Relaxed structures: Fm-3m NaF(100) on P4/mbm RbAlF4(001)

5 cells of NaF(100) on 2 of RbAlF4(001), with [031] along [110]; the film is strained by −0.2% and −0.2% in the plane and +0.3% along its normal. The learned potential PET-MAD placed the film on the substrate, for up to three pairs of terminations. DFT then relaxed up to 6 Å on each side of the interface, with the rest of the substrate held and the rest of the film rigid, and the same atoms of each slab alone.

The interface (12 Al, 88 F, 40 Na and 12 Rb atoms), relaxed in r2SCAN+rVV10:
152
Lattice="5.0745 5.0745 0 -5.0745 5.0745 0 0 0 50.4" pbc="T T F"
Rb -0.005 2.533 6.988
Rb -0.005 7.608 6.988
F 2.532 2.54 7.786
F -0.01 5.07 7.785
F 5.064 5.07 7.785
F 2.532 7.615 7.786
F -1.023 1.52 9.55
Al 2.531 2.537 9.555
F 1.009 3.552 9.553
F -1.512 4.043 9.564
F 3.562 4.043 9.564
Al -0.007 5.074 9.554
Al 5.068 5.074 9.554
F -3.575 6.105 9.554
F 1.499 6.105 9.554
F -1.023 6.595 9.55
Al 2.531 7.612 9.555
F 1.009 8.627 9.553
F -0.003 0.003 11.316
F 2.53 2.534 11.317
F -0.003 5.077 11.316
F 2.53 7.608 11.317
Rb 0 2.537 12.703
Rb -2.537 5.074 12.703
Rb 2.537 5.074 12.703
Rb 0 7.612 12.703
F 0 0 14.057
F -2.537 2.537 14.057
F 2.537 2.537 14.057
F 0 5.074 14.057
Al 0 0 15.82
F -1.022 1.515 15.82
Al -2.537 2.537 15.82
Al 2.537 2.537 15.82
F 1.022 3.559 15.82
F -1.515 4.053 15.82
F 3.559 4.053 15.82
Al 0 5.074 15.82
F -3.559 6.096 15.82
F 1.515 6.096 15.82
F -1.022 6.59 15.82
F 1.022 8.634 15.82
F 0 0 17.582
F -2.537 2.537 17.582
F 2.537 2.537 17.582
F 0 5.074 17.582
Rb 0 2.537 18.936
Rb -2.537 5.074 18.936
Rb 2.537 5.074 18.936
Rb 0 7.612 18.936
F -0.007 5.077 20.306
F 5.072 5.076 20.307
F -2.536 7.609 20.307
F 2.537 7.606 20.306
F -1.035 1.502 22.064
Al 2.534 2.537 22.07
F 1.027 3.566 22.052
F -1.527 4.057 22.065
F 3.55 4.059 22.067
Al -0.005 5.072 22.069
Al 5.073 5.072 22.07
F -3.554 6.088 22.067
F 1.518 6.085 22.066
F -1.037 6.577 22.067
Al 2.534 7.608 22.069
F 1.028 8.64 22.054
F 2.528 2.543 23.837
F -0.006 5.067 23.835
F 2.53 7.607 23.835
F 0.003 10.143 23.837
Rb -2.539 5.074 24.611
Rb 2.535 5.074 24.612
Na -0.053 7.578 27.203
F -3.091 3.57 27.327
F 3.953 4.54 27.323
F 1.012 5.542 27.327
F -2.089 6.511 27.322
F -0.055 2.501 27.434
Na 1.965 3.455 27.378
Na -1.005 4.522 27.391
Na -4.177 5.554 27.379
Na 2.997 6.627 27.393
Na -3.108 3.525 29.629
Na 3.997 4.525 29.627
Na 0.966 5.554 29.629
Na -2.079 6.555 29.626
F -0.056 7.577 29.594
Na -0.055 2.502 29.686
F 1.975 3.51 29.654
F -1.064 4.533 29.658
F -4.122 5.546 29.654
F 2.988 6.569 29.659
F -3.103 3.516 31.934
Na 1.976 3.518 31.937
Na -1.072 4.534 31.939
F 4.005 4.53 31.933
Na -4.115 5.545 31.938
F 0.958 5.548 31.933
F -2.085 6.563 31.932
Na 2.987 6.56 31.939
Na -0.056 7.576 31.918
F -0.056 2.502 31.954
Na -0.056 2.502 34.228
Na -3.101 3.517 34.228
F 1.974 3.517 34.228
F -1.071 4.532 34.228
Na 4.003 4.532 34.228
F -4.116 5.547 34.228
Na 0.959 5.547 34.228
Na -2.086 6.562 34.228
F 2.988 6.562 34.228
F -0.056 7.577 34.228
F -0.056 2.502 36.508
F -3.101 3.517 36.508
Na 1.974 3.517 36.508
Na -1.071 4.532 36.508
F 4.003 4.532 36.508
Na -4.116 5.547 36.508
F 0.959 5.547 36.508
F -2.086 6.562 36.508
Na 2.988 6.562 36.508
Na -0.056 7.577 36.508
Na -0.056 2.502 38.788
Na -3.101 3.517 38.788
F 1.974 3.517 38.788
F -1.071 4.532 38.788
Na 4.003 4.532 38.788
F -4.116 5.547 38.788
Na 0.959 5.547 38.788
Na -2.086 6.562 38.788
F 2.988 6.562 38.788
F -0.056 7.577 38.788
F -0.05 2.506 41.077
F -3.095 3.521 41.077
Na 1.979 3.52 41.084
Na -1.066 4.535 41.084
F 4.01 4.535 41.077
Na -4.111 5.55 41.084
F 0.965 5.55 41.077
F -2.08 6.565 41.077
Na 2.994 6.565 41.084
Na -0.051 7.58 41.084
Na -0.057 2.5 43.359
Na -3.102 3.515 43.359
F 1.974 3.515 43.395
F -1.071 4.53 43.395
Na 4.003 4.53 43.359
F -4.116 5.545 43.395
Na 0.958 5.545 43.359
Na -2.087 6.559 43.359
F 2.989 6.56 43.395
F -0.056 7.575 43.395

The strained slab of Fm-3m NaF(100) alone (40 F and 40 Na atoms), relaxed in r2SCAN+rVV10:
80
Lattice="5.0745 5.0745 0 -5.0745 5.0745 0 0 0 30.24" pbc="T T F"
F -0.06 2.496 7.102
F -3.105 3.511 7.103
Na 1.969 3.511 7.117
Na -1.076 4.526 7.119
F 3.999 4.526 7.101
Na -4.12 5.54 7.119
F 0.955 5.541 7.102
F -2.09 6.556 7.102
Na 2.984 6.556 7.118
Na -0.06 7.57 7.119
Na -0.06 2.498 9.4
Na -3.104 3.513 9.404
F 1.969 3.513 9.404
F -1.075 4.528 9.405
Na 3.999 4.527 9.399
F -4.12 5.543 9.405
Na 0.955 5.543 9.401
Na -2.09 6.558 9.4
F 2.985 6.558 9.404
F -0.06 7.572 9.404
F -0.059 2.5 11.695
F -3.104 3.514 11.696
Na 1.97 3.515 11.695
Na -1.074 4.529 11.696
F 4 4.529 11.695
Na -4.119 5.544 11.695
F 0.956 5.545 11.695
F -2.089 6.559 11.695
Na 2.986 6.559 11.696
Na -0.06 7.574 11.695
Na -0.059 2.502 13.987
Na -3.104 3.517 13.987
F 1.971 3.517 13.987
F -1.074 4.532 13.987
Na 4.001 4.532 13.987
F -4.118 5.546 13.987
Na 0.956 5.546 13.987
Na -2.089 6.561 13.987
F 2.986 6.561 13.987
F -0.059 7.576 13.987
F -0.059 2.502 16.267
F -3.104 3.517 16.267
Na 1.971 3.517 16.267
Na -1.074 4.532 16.267
F 4.001 4.532 16.267
Na -4.118 5.546 16.267
F 0.956 5.546 16.267
F -2.089 6.561 16.267
Na 2.986 6.561 16.267
Na -0.059 7.576 16.267
Na -0.059 2.502 18.547
Na -3.104 3.517 18.547
F 1.971 3.517 18.547
F -1.074 4.532 18.547
Na 4.001 4.532 18.547
F -4.118 5.546 18.547
Na 0.956 5.546 18.547
Na -2.089 6.561 18.547
F 2.986 6.561 18.547
F -0.059 7.576 18.547
F -0.053 2.505 20.836
F -3.097 3.52 20.836
Na 1.976 3.52 20.842
Na -1.068 4.535 20.842
F 4.007 4.535 20.836
Na -4.113 5.55 20.842
F 0.962 5.55 20.836
F -2.082 6.565 20.836
Na 2.991 6.565 20.842
Na -0.053 7.58 20.842
Na -0.059 2.5 23.118
Na -3.104 3.514 23.118
Na 4 4.529 23.118
Na 0.956 5.544 23.118
Na -2.089 6.559 23.118
F 1.971 3.515 23.154
F -1.073 4.53 23.154
F -4.118 5.545 23.154
F 2.986 6.56 23.154
F -0.059 7.575 23.154
